Relaxed structures: SrPbHf2O6

One point defect at a time was put into SrPbHf2O6: O vacancy (site 1 of 3); O vacancy (site 2 of 3). The perfect cell has 30 atoms. Its lattice was held, and the atoms relaxed.

SrPbHf2O6 (Imm2), relaxed in LDA (SIESTA):
{"group": "Imm2", "cell": {"a": 5.721, "b": 8.043, "c": 5.769}, "sites": [["Hf", "4d", 0, 0.2492, 0.4925], ["O", "2a", 0, 0, 0.5707], ["O", "2b", 0, 0.5, 0.4258], ["O", "8e", 0.2483, 0.2096, 0.2412], ["Pb", "2b", 0, 0.5, 0.9804], ["Sr", "2a", 0, 0, 0.0005]]}

A neutral O vacancy (site 1 of 3) in SrPbHf2O6 (Imm2), 30-atom cell, relaxed in HSE06 (VASP):
{"group": "Imm2", "cell": {"a": 8.121, "b": 17.359, "c": 5.814}, "sites": [["Hf", "4c", 0.2424, 0.5, 0.988], ["Hf", "8e", 0.248, 0.3318, 0.4951], ["O", "2b", 0, 0.5, 0.9236], ["O", "4d", 0, 0.1648, 0.937], ["O", "4d", 0, 0.3424, 0.5602], ["O", "8e", 0.2133, 0.0814, 0.24], ["O", "8e", 0.2203, 0.4169, 0.236], ["O", "8e", 0.222, 0.2525, 0.2348], ["Pb", "2b", 0, 0.5, 0.4792], ["Pb", "4d", 0, 0.1482, 0.5049], ["Sr", "2a", 0, 0, 0.0048], ["Sr", "4d", 0, 0.3281, 0.9993]]}

A neutral O vacancy (site 1 of 3) in SrPbHf2O6 (Imm2), 30-atom cell, relaxed in PBEsol (VASP):
{"group": "Imm2", "cell": {"a": 8.098, "b": 17.31, "c": 5.803}, "sites": [["Hf", "4c", 0.2433, 0.5, 0.9877], ["Hf", "8e", 0.248, 0.332, 0.4957], ["O", "2b", 0, 0.5, 0.9204], ["O", "4d", 0, 0.1649, 0.9342], ["O", "4d", 0, 0.3429, 0.5657], ["O", "8e", 0.2105, 0.0812, 0.239], ["O", "8e", 0.2183, 0.4167, 0.2358], ["O", "8e", 0.2194, 0.2526, 0.2352], ["Pb", "2b", 0, 0.5, 0.4777], ["Pb", "4d", 0, 0.1495, 0.5039], ["Sr", "2a", 0, 0, 0.004], ["Sr", "4d", 0, 0.3284, 0.0012]]}

A neutral O vacancy (site 1 of 3) in SrPbHf2O6 (Imm2), 30-atom cell, relaxed in r2SCAN (VASP):
{"group": "Imm2", "cell": {"a": 8.129, "b": 17.373, "c": 5.821}, "sites": [["Hf", "4c", 0.2429, 0.5, 0.0121], ["Hf", "8e", 0.248, 0.3318, 0.5048], ["O", "2b", 0, 0.5, 0.0756], ["O", "4d", 0, 0.1647, 0.0626], ["O", "4d", 0, 0.3425, 0.44], ["O", "8e", 0.2134, 0.0814, 0.7602], ["O", "8e", 0.2203, 0.4169, 0.7638], ["O", "8e", 0.2219, 0.2523, 0.7644], ["Pb", "2b", 0, 0.5, 0.5209], ["Pb", "4d", 0, 0.1486, 0.496], ["Sr", "2a", 0, 0, 0.9973], ["Sr", "4d", 0, 0.3284, 0.0009]]}

A neutral O vacancy (site 1 of 3) in SrPbHf2O6 (Imm2), 30-atom cell, relaxed in LDA (SIESTA):
{"group": "Imm2", "cell": {"a": 8.043, "b": 17.162, "c": 5.769}, "sites": [["Hf", "4c", 0.2448, 0.5, 0.988], ["Hf", "8e", 0.2481, 0.3321, 0.4958], ["O", "2b", 0, 0.5, 0.9246], ["O", "4d", 0, 0.1652, 0.9364], ["O", "4d", 0, 0.3432, 0.5659], ["O", "8e", 0.2114, 0.0807, 0.2371], ["O", "8e", 0.2194, 0.2524, 0.2361], ["O", "8e", 0.2197, 0.4162, 0.2348], ["Pb", "2b", 0, 0.5, 0.4811], ["Pb", "4d", 0, 0.1519, 0.5028], ["Sr", "2a", 0, 0, 0.0009], ["Sr", "4d", 0, 0.3295, 0.001]]}

A neutral O vacancy (site 2 of 3) in SrPbHf2O6 (Imm2), 30-atom cell, relaxed in HSE06 (VASP):
{"group": "Imm2", "cell": {"a": 8.121, "b": 17.359, "c": 5.814}, "sites": [["Hf", "4c", 0.2446, 0, 0.5024], ["Hf", "8e", 0.2484, 0.3351, 0.4891], ["O", "2a", 0, 0, 0.5592], ["O", "4d", 0, 0.1688, 0.9352], ["O", "4d", 0, 0.3327, 0.5619], ["O", "8e", 0.214, 0.2448, 0.257], ["O", "8e", 0.2183, 0.0783, 0.2269], ["O", "8e", 0.2211, 0.4097, 0.2148], ["Pb", "2b", 0, 0.5, 0.5859], ["Pb", "4d", 0, 0.169, 0.4784], ["Sr", "2a", 0, 0, 0.0069], ["Sr", "4d", 0, 0.3257, 0.9988]]}

A neutral O vacancy (site 2 of 3) in SrPbHf2O6 (Imm2), 30-atom cell, relaxed in PBEsol (VASP):
{"group": "Imm2", "cell": {"a": 8.098, "b": 17.31, "c": 5.803}, "sites": [["Hf", "4c", 0.2462, 0, 0.502], ["Hf", "8e", 0.248, 0.3348, 0.4897], ["O", "2a", 0, 0, 0.5626], ["O", "4d", 0, 0.1686, 0.9303], ["O", "4d", 0, 0.3346, 0.5665], ["O", "8e", 0.2123, 0.2446, 0.2574], ["O", "8e", 0.2156, 0.078, 0.2266], ["O", "8e", 0.2187, 0.4092, 0.2134], ["Pb", "2b", 0, 0.5, 0.5805], ["Pb", "4d", 0, 0.1664, 0.4808], ["Sr", "2a", 0, 0, 0.0067], ["Sr", "4d", 0, 0.325, 0.9998]]}

A neutral O vacancy (site 2 of 3) in SrPbHf2O6 (Imm2), 30-atom cell, relaxed in r2SCAN (VASP):
{"group": "Imm2", "cell": {"a": 8.129, "b": 17.373, "c": 5.821}, "sites": [["Hf", "4c", 0.2454, 0, 0.4981], ["Hf", "8e", 0.2482, 0.3349, 0.5105], ["O", "2a", 0, 0, 0.4418], ["O", "4d", 0, 0.1686, 0.0656], ["O", "4d", 0, 0.3334, 0.4385], ["O", "8e", 0.2145, 0.2448, 0.7431], ["O", "8e", 0.2179, 0.0784, 0.7728], ["O", "8e", 0.2213, 0.4097, 0.785], ["Pb", "2b", 0, 0.5, 0.4155], ["Pb", "4d", 0, 0.1679, 0.5196], ["Sr", "2a", 0, 0, 0.9946], ["Sr", "4d", 0, 0.3254, 0.001]]}

A neutral O vacancy (site 2 of 3) in SrPbHf2O6 (Imm2), 30-atom cell, relaxed in LDA (SIESTA):
{"group": "Imm2", "cell": {"a": 8.043, "b": 17.162, "c": 5.769}, "sites": [["Hf", "4c", 0.2473, 0, 0.5016], ["Hf", "8e", 0.2477, 0.3348, 0.4903], ["O", "2a", 0, 0, 0.5621], ["O", "4d", 0, 0.168, 0.9325], ["O", "4d", 0, 0.3352, 0.5666], ["O", "8e", 0.2141, 0.2449, 0.2562], ["O", "8e", 0.2152, 0.078, 0.227], ["O", "8e", 0.2189, 0.4088, 0.2126], ["Pb", "2b", 0, 0.5, 0.5765], ["Pb", "4d", 0, 0.1653, 0.4841], ["Sr", "2a", 0, 0, 0.0057], ["Sr", "4d", 0, 0.3242, 0.9994]]}
